Relaxed point defects in ScTi2N3 (Immm)

Each is one defect in a periodic cell, named by the atoms that it adds and removes. Nearby atoms may have rearranged, and its site needn't be the most stable one. Unless it was free, the lattice is the bulk crystal's, which may come from another functional.

O in place of one N atom (N47OSc16Ti32), relaxed in r2SCAN:
96
Lattice="-6.0885 8.6427 0 -6.0885 -8.6427 0 6.0885 0 9.1389" pbc="T T T"
N -6.084 -6.48 -0.001
Sc -6.087 -4.321 0
Sc -3.046 -4.321 0
N -9.137 -2.162 -0.001
N -6.084 -2.162 0.001
N -3.049 -2.162 0.001
Sc -6.09 0 0.023
Sc -3.042 0 0.023
N -9.137 2.162 -0.001
N -6.084 2.162 0.001
N -3.049 2.162 0.001
Sc -6.087 4.321 0
Sc -3.046 4.321 0
N -6.084 6.48 -0.001
Ti -4.566 -6.494 1.52
Ti -7.616 -2.177 1.519
Ti -4.566 -2.164 1.518
Ti -1.517 -2.177 1.519
Ti -7.616 2.177 1.519
Ti -4.566 2.164 1.518
Ti -1.517 2.177 1.519
Ti -4.566 6.494 1.52
N -7.611 -4.321 1.575
N -4.566 -4.324 1.58
N -10.655 0 1.589
N -7.61 0 1.573
N -4.566 0 1.58
N -1.523 0 1.573
N -7.611 4.321 1.575
N -4.566 4.324 1.58
N -3.046 -6.493 2.995
N -6.086 -2.163 2.991
N -3.047 -2.163 2.991
N 0.002 -2.15 2.995
Ti -9.054 0 2.983
Ti -0.078 0 2.983
N 0.002 2.15 2.995
N -6.086 2.163 2.991
N -3.047 2.163 2.991
N -3.046 6.493 2.995
Ti -6.089 -4.327 3.053
Ti -3.043 -4.327 3.053
Ti -6.075 0 3.063
Ti -3.058 0 3.063
Ti -6.089 4.327 3.053
Ti -3.043 4.327 3.053
N -4.566 -4.338 4.569
N -1.522 -4.321 4.569
Sc -7.609 -2.159 4.569
Sc -4.566 -2.176 4.569
Sc -1.524 -2.159 4.569
Sc 1.522 -2.157 4.569
N -7.625 0 4.569
N -4.566 0 4.569
N -1.507 0 4.569
O 1.522 0 4.569
Sc -7.609 2.159 4.569
Sc -4.566 2.176 4.569
Sc -1.524 2.159 4.569
Sc 1.522 2.157 4.569
N -4.566 4.338 4.569
N -1.522 4.321 4.569
N -3.046 -6.493 6.143
Ti -3.043 -4.327 6.086
Ti -0.001 -4.316 6.086
N -6.086 -2.163 6.148
N -3.047 -2.163 6.148
N 0.002 -2.15 6.143
Ti -6.075 0 6.076
Ti -3.058 0 6.076
N 0.002 2.15 6.143
N -6.086 2.163 6.148
N -3.047 2.163 6.148
Ti -3.043 4.327 6.086
Ti -0.001 4.316 6.086
N -3.046 6.493 6.143
Ti -0.078 0 6.156
Ti 3.123 0 6.156
N 1.522 0 7.55
Ti -1.527 -6.466 7.62
N -1.522 -4.321 7.564
N 1.522 -4.319 7.559
Ti -4.566 -2.164 7.621
Ti -1.517 -2.177 7.62
Ti 1.522 -2.149 7.619
N -4.566 0 7.559
N -1.523 0 7.565
N 4.567 0 7.565
Ti 1.522 2.149 7.619
Ti -4.566 2.164 7.621
Ti -1.517 2.177 7.62
N -1.522 4.321 7.564
N 1.522 4.319 7.559
Ti -1.527 6.466 7.62
Sc -6.09 0 9.116
Sc -3.042 0 9.116

One Ti vacancy (N48Sc16Ti31), relaxed in r2SCAN:
95
Lattice="-6.0885 8.6427 0 -6.0885 -8.6427 0 6.0885 0 9.1389" pbc="T T T"
N -6.088 -6.484 0.011
Sc -6.088 -4.318 0.013
Sc -3.044 -4.321 0.009
N -9.134 -2.163 0.003
N -3.043 -2.163 0.003
N -9.134 2.163 0.003
N -3.043 2.163 0.003
Sc -6.088 4.318 0.013
Sc -3.044 4.321 0.009
N -6.088 6.484 0.011
Sc 0 0 0.074
Ti -4.596 -6.543 1.544
Ti -7.621 -2.124 1.513
Ti -4.556 -2.124 1.513
Ti -1.493 -2.099 1.544
N -10.582 0 1.543
N -1.595 0 1.543
Ti -7.621 2.124 1.513
Ti -4.556 2.124 1.513
Ti -1.493 2.099 1.544
Ti -4.596 6.543 1.544
N -7.613 -4.303 1.583
N -4.564 -4.303 1.583
N -7.608 0 1.573
N -4.569 0 1.573
N -7.613 4.303 1.583
N -4.564 4.303 1.583
N 0 -2.312 2.949
N 0 2.312 2.949
N -3.054 -6.488 2.989
Ti -6.088 -4.28 3.047
N -3.034 -2.155 2.989
N -6.088 -2.149 2.994
Ti -9.209 0 3.039
Ti -2.968 0 3.039
N -6.088 2.149 2.994
N -3.034 2.155 2.989
Ti -6.088 4.28 3.047
N -3.054 6.488 2.989
Ti -3.044 -4.321 3.052
Ti -6.088 0 3.061
Ti -3.044 4.321 3.052
Sc -1.493 -2.125 4.529
Sc 1.493 -2.125 4.529
Sc -1.493 2.125 4.529
Sc 1.493 2.125 4.529
Sc -1.53 -6.492 4.574
N -4.564 -4.322 4.566
N -1.525 -4.321 4.566
Sc -4.559 -2.15 4.574
N -7.611 0 4.578
N -4.566 0 4.578
Sc -4.559 2.15 4.574
N -4.564 4.322 4.566
N -1.525 4.321 4.566
Sc -1.53 6.492 4.574
N -1.61 0 4.662
N 1.61 0 4.662
Ti 0 0 6.049
N -3.047 -6.479 6.146
Ti -3.044 -4.321 6.083
Ti 0 -4.315 6.077
N -3.041 -2.164 6.146
N 0 -2.157 6.131
Ti -6.088 0 6.114
Ti -3.065 0 6.095
Ti 3.065 0 6.095
N -3.041 2.164 6.146
N 0 2.157 6.131
Ti -3.044 4.321 6.083
Ti 0 4.315 6.077
N -3.047 6.479 6.146
N -6.088 -2.155 6.155
N -6.088 2.155 6.155
N -1.513 0 7.544
N 1.513 0 7.544
Ti -1.518 -6.483 7.636
N -1.522 -4.321 7.562
N 1.522 -4.321 7.562
Ti -4.57 -2.159 7.636
Ti -1.52 -2.167 7.603
Ti 1.52 -2.167 7.603
N -4.579 0 7.578
N 4.579 0 7.578
Ti -4.57 2.159 7.636
Ti -1.52 2.167 7.603
Ti 1.52 2.167 7.603
N -1.522 4.321 7.562
N 1.522 4.321 7.562
Ti -1.518 6.483 7.636
N 0 -2.158 9.131
Sc -3.025 0 9.11
Sc 0 0 9.122
Sc 3.025 0 9.11
N 0 2.158 9.131

One Sc vacancy (N48Sc15Ti32), relaxed in r2SCAN:
95
Lattice="-6.0885 8.6427 0 -6.0885 -8.6427 0 6.0885 0 9.1389" pbc="T T T"
N -6.088 -6.471 0
Sc -6.088 -4.29 0
Sc -3.044 -4.321 0
N -9.141 -2.153 0
N -6.088 -2.153 0
N -3.036 -2.153 0
Sc -9.204 0 0
Sc -6.088 0 0
Sc -2.973 0 0
N -9.141 2.153 0
N -6.088 2.153 0
N -3.036 2.153 0
Sc -6.088 4.29 0
Sc -3.044 4.321 0
N -6.088 6.471 0
Ti -4.622 -6.554 1.469
Ti -7.628 -2.134 1.525
Ti -4.549 -2.134 1.525
Ti -1.467 -2.089 1.469
Ti -7.628 2.134 1.525
Ti -4.549 2.134 1.525
Ti -1.467 2.089 1.469
Ti -4.622 6.554 1.469
N -7.611 -4.32 1.579
N -4.566 -4.32 1.579
N -10.621 0 1.628
N -7.617 0 1.576
N -4.56 0 1.576
N -1.556 0 1.628
N -7.611 4.32 1.579
N -4.566 4.32 1.579
N -3.043 -6.483 2.988
Ti -6.088 -4.317 3.04
Ti -3.044 -4.321 3.049
N -6.088 -2.159 2.992
N -3.045 -2.16 2.988
N 0 -2.154 2.974
Ti 0 0 2.966
N -6.088 2.159 2.992
N -3.045 2.16 2.988
N 0 2.154 2.974
Ti -6.088 4.317 3.04
Ti -3.044 4.321 3.049
N -3.043 6.483 2.988
Ti -9.107 0 3.064
Ti -6.088 0 3.059
Ti -3.07 0 3.064
Sc -4.569 -6.484 4.548
Sc -1.519 -2.159 4.548
Sc -1.519 2.159 4.548
Sc -4.569 6.484 4.548
Sc -1.519 -6.484 4.591
N -4.564 -4.321 4.569
N -1.524 -4.321 4.569
Sc -4.569 -2.159 4.591
N -7.61 0 4.573
N -4.567 0 4.573
N -1.521 0 4.566
N 1.521 0 4.566
Sc -4.569 2.159 4.591
N -4.564 4.321 4.569
N -1.524 4.321 4.569
Sc -1.519 6.484 4.591
Ti -3.044 -4.321 6.09
Ti 0 -4.317 6.099
N 0 -2.159 6.147
Ti -3.018 0 6.075
Ti 0 0 6.08
Ti 3.018 0 6.075
N 0 2.159 6.147
Ti -3.044 4.321 6.09
Ti 0 4.317 6.099
N -3.045 -6.483 6.151
N -6.088 -2.154 6.165
N -3.043 -2.16 6.151
Ti -6.088 0 6.173
N -6.088 2.154 6.165
N -3.043 2.16 6.151
N -3.045 6.483 6.151
N -4.532 0 7.511
N 4.532 0 7.511
N -1.523 -4.32 7.56
N 1.523 -4.32 7.56
Ti -1.539 -2.134 7.614
Ti 1.539 -2.134 7.614
N -1.528 0 7.563
N 1.528 0 7.563
Ti -1.539 2.134 7.614
Ti 1.539 2.134 7.614
N -1.523 4.32 7.56
N 1.523 4.32 7.56
Ti -1.467 -6.554 7.67
Ti -4.622 -2.089 7.67
Ti -4.622 2.089 7.67
Ti -1.467 6.554 7.67

One N vacancy (N47Sc16Ti32), relaxed in r2SCAN:
95
Lattice="-6.0885 8.6427 0 -6.0885 -8.6427 0 6.0885 0 9.1389" pbc="T T T"
Sc -6.085 -4.321 0
Sc -3.048 -4.321 0
N -6.083 -2.163 0.001
N -3.049 -2.163 0.001
Sc -6.089 0 0.015
Sc -3.044 0 0.015
N -6.083 2.163 0.001
N -3.049 2.163 0.001
Sc -6.085 4.321 0
Sc -3.048 4.321 0
Ti -4.566 -6.509 1.53
Ti -7.622 -2.175 1.523
Ti -4.566 -2.15 1.514
Ti -1.511 -2.175 1.523
Ti -7.622 2.175 1.523
Ti -4.566 2.15 1.514
Ti -1.511 2.175 1.523
Ti -4.566 6.509 1.53
N -7.611 -4.321 1.573
N -4.566 -4.326 1.583
N -10.655 0 1.586
N -7.601 0 1.573
N -4.566 0 1.583
N -1.532 0 1.573
N -7.611 4.321 1.573
N -4.566 4.326 1.583
N -3.044 -6.49 2.993
N -6.085 -2.163 2.99
N -3.047 -2.163 2.99
N -0.001 -2.152 2.993
Ti -9.051 0 2.978
Ti -0.082 0 2.978
N -6.085 2.163 2.99
N -3.047 2.163 2.99
N -0.001 2.152 2.993
N -3.044 6.49 2.993
Ti -6.089 -4.338 3.051
Ti -3.044 -4.338 3.051
Ti -6.088 0 3.066
Ti -3.045 0 3.066
Ti -6.089 4.338 3.051
Ti -3.044 4.338 3.051
Sc -4.566 -6.476 4.569
Sc -1.528 -6.489 4.569
N -4.566 -4.347 4.569
N -1.522 -4.321 4.569
Sc -4.566 -2.181 4.569
Sc -1.517 -2.154 4.569
N -7.617 0 4.569
N -4.566 0 4.569
N -1.515 0 4.569
Sc -4.566 2.181 4.569
Sc -1.517 2.154 4.569
N -4.566 4.347 4.569
N -1.522 4.321 4.569
Sc -4.566 6.476 4.569
Sc -1.528 6.489 4.569
N -3.044 -6.49 6.145
Ti -3.044 -4.338 6.088
Ti 0 -4.304 6.088
N -6.085 -2.163 6.148
N -3.047 -2.163 6.148
N -0.001 -2.152 6.145
Ti -6.088 0 6.073
Ti -3.045 0 6.073
N -6.085 2.163 6.148
N -3.047 2.163 6.148
N -0.001 2.152 6.145
Ti -3.044 4.338 6.088
Ti 0 4.304 6.088
N -3.044 6.49 6.145
Ti -0.082 0 6.16
Ti 3.126 0 6.16
Ti -1.534 -6.468 7.616
N -1.522 -4.321 7.566
N 1.522 -4.317 7.556
Ti -4.566 -2.15 7.625
Ti -1.511 -2.175 7.616
Ti 1.522 -2.134 7.609
N -4.566 0 7.556
N -1.532 0 7.566
N 1.522 0 7.553
N 4.576 0 7.566
Ti 1.522 2.134 7.609
Ti -4.566 2.15 7.625
Ti -1.511 2.175 7.616
N -1.522 4.321 7.566
N 1.522 4.317 7.556
Ti -1.534 6.468 7.616
N 0.005 -6.48 9.137
N -3.049 -2.163 9.137
Sc -6.089 0 9.124
Sc -3.044 0 9.124
N -3.049 2.163 9.137
N 0.005 6.48 9.137
